Relaxed structures: P63mc BeO(10-10) on C2/c Ta2O5(110)

6 cells of BeO(10-10) on 2 of Ta2O5(110), with [1-210] along [001]; the film is strained by +3.7% and +0.4% in the plane and −0.9% along its normal. The learned potential PET-MAD placed the film on the substrate, for up to three pairs of terminations. DFT then relaxed up to 6 Å on each side of the interface, with the rest of the substrate held and the rest of the film rigid, and the same atoms of each slab alone.

The interface (84 Be, 164 O and 32 Ta atoms), relaxed in r2SCAN+rVV10:
280
Lattice="5.5109 0 0 2.3409 13.3096 0 0 0 48" pbc="T T F"
O 6.576 6.513 7.307
O 4.991 13.168 7.307
O 2.091 3.45 7.44
O 6.016 10.105 7.44
Ta 2.144 1.623 7.954
Ta 6.07 8.278 7.954
O 5.141 3.926 8.361
O 3.556 10.581 8.361
O 0.434 1.407 8.46
Ta 1.289 5.003 8.55
O 4.36 8.062 8.46
Ta 5.215 11.658 8.55
O 3.337 1.763 9.317
O 1.752 8.418 9.317
O 2.851 5.627 9.397
O 6.777 12.282 9.397
Ta 4.984 2.69 9.783
Ta 3.399 9.345 9.783
O 5.647 5.959 9.874
O 4.062 12.613 9.874
O 1.294 3.523 10.209
O 5.22 10.177 10.209
O 4.011 3.858 10.943
Ta 4.089 6.007 10.918
O 2.426 10.512 10.943
Ta 2.504 12.662 10.918
O 5.396 1.186 11.021
O 3.811 7.841 11.021
O 2.562 1.565 11.941
O 6.488 8.22 11.941
Ta 2.196 3.437 11.987
O 2.304 5.546 12.04
Ta 6.122 10.092 11.987
O 6.23 12.2 12.04
O 5.046 5.787 12.72
O 3.461 12.442 12.72
O 0.659 3.413 12.98
O 4.585 10.068 12.98
Ta 2.908 0.199 13.205
Ta 1.323 6.854 13.205
O 3.414 3.611 13.488
O 1.829 10.266 13.488
O 4.437 0.906 13.958
O 2.852 7.561 13.958
Ta 4.943 4.319 14.241
Ta 3.358 10.973 14.241
O 1.682 1.105 14.466
O 5.608 7.76 14.466
O 1.221 5.385 14.726
O 5.146 12.04 14.726
O 3.976 5.638 15.374
O 2.391 12.293 15.374
Ta 5.664 1.094 15.499
O 5.304 2.971 15.548
Ta 4.079 7.749 15.499
O 3.719 9.626 15.548
O 2.548 3.305 16.405
O 6.474 9.96 16.405
Ta 2.188 5.182 16.454
Ta 6.114 11.837 16.454
O 3.876 0.638 16.578
O 2.291 7.293 16.578
O 1.12 0.891 17.227
O 5.046 7.546 17.227
O 6.17 5.171 17.486
O 4.585 11.826 17.486
Ta 2.908 1.957 17.712
Ta 6.834 8.612 17.712
O 3.414 5.37 17.995
O 7.34 12.024 17.995
O 4.437 2.665 18.465
O 2.852 9.319 18.465
Ta 4.943 6.077 18.748
Ta 3.358 12.732 18.748
O 1.682 2.863 18.973
O 5.608 9.518 18.973
O 2.806 0.489 19.233
O 6.731 7.144 19.233
O 5.554 0.744 19.857
Ta 5.63 2.876 19.95
O 3.97 7.378 19.95
Ta 4.107 9.506 20.029
O 3.724 11.375 20.028
O 5.294 4.746 20.055
O 6.476 11.64 20.839
Ta 3.806 0.145 20.906
O 3.832 2.429 20.998
O 2.499 5.149 21.08
Ta 2.209 6.983 21.069
O 2.305 9.072 21.056
O 1.047 2.752 21.685
O 5.031 9.394 21.795
O 2.184 0.13 21.877
Ta 2.898 3.561 22.223
O 6.198 7.02 22.211
Ta 6.896 10.285 22.27
O 4.927 0.527 22.401
O 3.491 7.359 22.654
O 3 11.106 22.831
O 4.519 4.314 22.876
Ta 1.049 1.185 23.052
O 5.982 11.653 23.423
O 2.705 2.219 23.53
Ta 5.055 7.909 23.525
O 1.766 4.617 23.657
O 6.676 9.041 23.69
Ta 4.321 11.573 24.105
Ta 5.644 4.263 24.329
O 5.583 2.273 24.429
O 1.32 0.02 24.469
O 5.143 6.158 24.634
O 4.411 9.757 24.702
Be 5.182 1.904 26.031
O 4.779 11.963 26.14
Be 4.968 6.345 26.248
O 7.55 12.108 26.232
Be 2.36 1.872 26.334
O 2.269 3.415 26.298
O 5.067 3.6 26.262
O 2.162 7.786 26.296
O 4.913 7.884 26.335
Be 4.798 10.291 26.284
Be 2.224 6.307 26.481
Be 2.063 10.612 26.505
O 3.772 1.186 26.732
Be 6.173 12.715 26.784
Be 3.369 12.752 26.835
O 0.996 1.187 26.853
Be 3.617 4.012 26.942
O 3.602 5.659 26.936
Be 6.314 8.332 26.949
Be 0.961 3.988 27.048
O 6.383 5.64 26.96
Be 3.493 8.337 26.96
O 3.412 9.98 27.048
O 6.23 9.972 26.98
Be 3.756 1.716 28.446
Be 0.971 1.706 28.467
O 0.916 3.384 28.543
O 3.686 3.388 28.5
Be 3.607 6.176 28.541
Be 6.344 6.178 28.548
Be 3.458 10.601 28.549
Be 6.19 10.597 28.527
O 3.411 12.274 28.48
O 6.144 12.27 28.457
O 3.536 7.814 28.567
O 6.299 7.817 28.564
O 2.381 1.178 29.207
O 5.12 1.169 29.216
Be 4.77 12.808 29.231
Be 7.518 12.8 29.228
Be 2.296 3.922 29.274
Be 5.037 3.927 29.27
O 2.234 5.596 29.258
O 4.985 5.6 29.259
Be 2.149 8.372 29.28
Be 4.905 8.366 29.272
O 2.078 10.061 29.273
O 4.843 10.05 29.268
Be 2.355 1.721 30.804
Be 5.11 1.721 30.804
O 2.3 3.389 30.814
O 5.055 3.389 30.814
Be 2.217 6.158 30.804
Be 4.972 6.158 30.804
O 2.162 7.826 30.814
O 4.917 7.826 30.814
Be 2.079 10.595 30.804
Be 4.834 10.595 30.804
O 4.779 12.263 30.814
O 7.534 12.263 30.814
O 0.99 1.171 31.562
O 3.746 1.171 31.562
Be 0.909 3.94 31.572
Be 3.664 3.94 31.572
O 3.608 5.607 31.562
O 6.363 5.607 31.562
Be 3.526 8.376 31.572
Be 6.282 8.376 31.572
O 3.47 10.044 31.562
O 6.225 10.044 31.562
Be 3.388 12.813 31.572
Be 6.143 12.813 31.572
Be 0.977 1.721 33.112
Be 3.733 1.721 33.112
O 0.922 3.389 33.122
O 3.677 3.389 33.122
Be 3.595 6.158 33.112
Be 6.35 6.158 33.112
O 3.539 7.826 33.122
O 6.295 7.826 33.122
Be 3.456 10.595 33.112
Be 6.212 10.595 33.112
O 3.401 12.263 33.122
O 6.157 12.263 33.122
O 2.368 1.171 33.87
O 5.124 1.171 33.87
Be 2.287 3.94 33.879
Be 5.042 3.94 33.879
O 2.23 5.607 33.87
O 4.985 5.607 33.87
Be 2.148 8.376 33.879
Be 4.904 8.376 33.879
O 2.092 10.044 33.87
O 4.847 10.044 33.87
Be 4.766 12.813 33.879
Be 7.521 12.813 33.879
Be 2.355 1.721 35.419
Be 5.11 1.721 35.419
O 2.3 3.389 35.43
O 5.055 3.389 35.43
Be 2.217 6.158 35.419
Be 4.972 6.158 35.419
O 2.162 7.826 35.43
O 4.917 7.826 35.43
Be 2.079 10.595 35.419
Be 4.834 10.595 35.419
O 4.779 12.263 35.43
O 7.534 12.263 35.43
O 0.99 1.171 36.177
O 3.746 1.171 36.177
Be 0.909 3.94 36.187
Be 3.664 3.94 36.187
O 3.608 5.607 36.177
O 6.363 5.607 36.177
Be 3.526 8.376 36.187
Be 6.282 8.376 36.187
O 3.47 10.044 36.177
O 6.225 10.044 36.177
Be 3.388 12.813 36.187
Be 6.143 12.813 36.187
Be 0.98 1.706 37.734
Be 3.735 1.706 37.734
O 0.918 3.387 37.742
O 3.674 3.387 37.742
Be 3.597 6.142 37.734
Be 6.352 6.142 37.734
O 3.536 7.824 37.742
O 6.291 7.824 37.742
Be 3.459 10.579 37.734
Be 6.214 10.579 37.734
O 3.398 12.26 37.742
O 6.153 12.26 37.742
Be 2.284 3.951 38.447
Be 5.039 3.951 38.447
Be 2.146 8.387 38.447
Be 4.901 8.387 38.447
Be 4.763 12.824 38.447
Be 7.519 12.824 38.447
O 2.369 1.165 38.461
O 5.125 1.165 38.461
O 2.231 5.602 38.461
O 4.987 5.602 38.461
O 2.093 10.038 38.461
O 4.848 10.038 38.461
Be 2.362 1.695 40.117
Be 5.118 1.695 40.117
O 2.292 3.387 40.075
O 5.047 3.387 40.075
Be 2.224 6.132 40.117
Be 4.979 6.132 40.117
O 2.154 7.823 40.075
O 4.909 7.823 40.075
Be 2.086 10.568 40.117
Be 4.841 10.568 40.117
O 4.771 12.26 40.075
O 7.526 12.26 40.075
Be 0.903 4.076 40.514
Be 3.659 4.076 40.514
Be 3.521 8.512 40.514
Be 6.276 8.512 40.514
Be 3.382 12.949 40.514
Be 6.138 12.949 40.514
O 0.994 1.134 40.716
O 3.749 1.134 40.716
O 3.611 5.571 40.716
O 6.366 5.571 40.716
O 3.473 10.007 40.716
O 6.228 10.007 40.716

The strained slab of P63mc BeO(10-10) alone (84 Be and 84 O atoms), relaxed in r2SCAN+rVV10:
168
Lattice="5.5109 0 0 2.3409 13.3096 0 0 0 28" pbc="T T F"
O 2.305 3.355 6.769
O 5.06 3.355 6.769
O 2.167 7.792 6.769
O 4.922 7.792 6.769
O 4.784 12.228 6.769
O 7.539 12.228 6.769
Be 2.354 1.862 6.964
Be 5.109 1.862 6.964
Be 2.216 6.299 6.964
Be 4.972 6.299 6.964
Be 2.078 10.735 6.964
Be 4.833 10.735 6.964
O 0.986 1.174 7.409
O 3.742 1.175 7.409
Be 0.918 3.917 7.362
Be 3.673 3.917 7.362
O 3.604 5.611 7.409
O 6.359 5.611 7.409
Be 3.535 8.354 7.361
Be 6.291 8.354 7.361
O 3.466 10.048 7.409
O 6.221 10.048 7.409
Be 3.397 12.79 7.361
Be 6.153 12.79 7.361
Be 0.979 1.734 9.042
Be 3.735 1.733 9.042
O 0.926 3.386 9.031
O 3.681 3.386 9.031
Be 3.597 6.17 9.042
Be 6.352 6.17 9.042
O 3.543 7.822 9.03
O 6.298 7.822 9.03
Be 3.458 10.607 9.042
Be 6.214 10.607 9.042
O 3.405 12.259 9.03
O 6.16 12.258 9.03
O 2.369 1.173 9.752
O 5.125 1.173 9.752
Be 2.292 3.923 9.756
Be 5.047 3.923 9.756
O 2.231 5.61 9.752
O 4.986 5.61 9.752
Be 2.153 8.359 9.756
Be 4.909 8.359 9.756
O 2.093 10.046 9.752
O 4.848 10.046 9.751
Be 4.771 12.796 9.756
Be 7.526 12.796 9.756
Be 2.358 1.724 11.309
Be 5.114 1.724 11.309
O 2.303 3.392 11.32
O 5.058 3.392 11.32
Be 2.22 6.16 11.309
Be 4.975 6.16 11.309
O 2.165 7.828 11.32
O 4.92 7.828 11.32
Be 2.082 10.597 11.309
Be 4.837 10.597 11.309
O 4.782 12.265 11.32
O 7.537 12.265 11.32
O 0.994 1.173 12.067
O 3.749 1.173 12.067
Be 0.912 3.942 12.077
Be 3.667 3.942 12.077
O 3.611 5.61 12.067
O 6.366 5.61 12.067
Be 3.529 8.378 12.077
Be 6.285 8.378 12.077
O 3.473 10.046 12.067
O 6.228 10.046 12.067
Be 3.391 12.815 12.077
Be 6.146 12.815 12.077
Be 0.98 1.724 13.617
Be 3.736 1.724 13.617
O 0.925 3.392 13.627
O 3.681 3.392 13.627
Be 3.598 6.16 13.617
Be 6.353 6.16 13.617
O 3.542 7.828 13.627
O 6.298 7.828 13.627
Be 3.459 10.597 13.617
Be 6.215 10.597 13.617
O 3.404 12.265 13.627
O 6.16 12.265 13.627
O 2.371 1.173 14.375
O 5.127 1.173 14.375
Be 2.29 3.942 14.385
Be 5.045 3.942 14.385
O 2.233 5.61 14.375
O 4.989 5.61 14.375
Be 2.151 8.378 14.385
Be 4.907 8.378 14.385
O 2.095 10.046 14.375
O 4.85 10.046 14.375
Be 4.769 12.815 14.385
Be 7.524 12.815 14.385
Be 2.358 1.724 15.925
Be 5.114 1.724 15.925
O 2.303 3.392 15.935
O 5.058 3.392 15.935
Be 2.22 6.16 15.925
Be 4.975 6.16 15.925
O 2.165 7.828 15.935
O 4.92 7.828 15.935
Be 2.082 10.597 15.925
Be 4.837 10.597 15.925
O 4.782 12.265 15.935
O 7.537 12.265 15.935
O 0.994 1.173 16.683
O 3.749 1.173 16.683
Be 0.912 3.942 16.692
Be 3.667 3.942 16.692
O 3.611 5.61 16.683
O 6.366 5.61 16.683
Be 3.529 8.378 16.692
Be 6.285 8.378 16.692
O 3.473 10.046 16.683
O 6.228 10.046 16.683
Be 3.391 12.815 16.692
Be 6.146 12.815 16.692
Be 0.983 1.708 18.239
Be 3.738 1.708 18.239
O 0.922 3.389 18.247
O 3.677 3.389 18.247
Be 3.6 6.144 18.239
Be 6.355 6.144 18.239
O 3.539 7.826 18.247
O 6.294 7.826 18.247
Be 3.462 10.581 18.239
Be 6.217 10.581 18.239
O 3.401 12.262 18.247
O 6.156 12.262 18.247
O 2.372 1.167 18.966
O 5.128 1.167 18.966
Be 2.287 3.953 18.952
Be 5.043 3.953 18.952
O 2.234 5.604 18.966
O 4.99 5.604 18.966
Be 2.149 8.39 18.952
Be 4.904 8.39 18.952
O 2.096 10.04 18.966
O 4.851 10.04 18.966
Be 4.766 12.826 18.952
Be 7.522 12.826 18.952
Be 2.365 1.697 20.622
Be 5.121 1.697 20.622
O 2.295 3.389 20.58
O 5.05 3.389 20.58
Be 2.227 6.134 20.622
Be 4.983 6.134 20.622
O 2.157 7.825 20.58
O 4.912 7.825 20.58
Be 2.089 10.57 20.622
Be 4.844 10.57 20.622
O 4.774 12.262 20.58
O 7.529 12.262 20.58
Be 0.906 4.078 21.02
Be 3.662 4.078 21.02
Be 3.524 8.514 21.02
Be 6.279 8.514 21.02
Be 3.386 12.951 21.02
Be 6.141 12.951 21.02
O 0.997 1.136 21.222
O 3.752 1.136 21.222
O 3.614 5.573 21.222
O 6.369 5.573 21.222
O 3.476 10.009 21.222
O 6.231 10.009 21.222
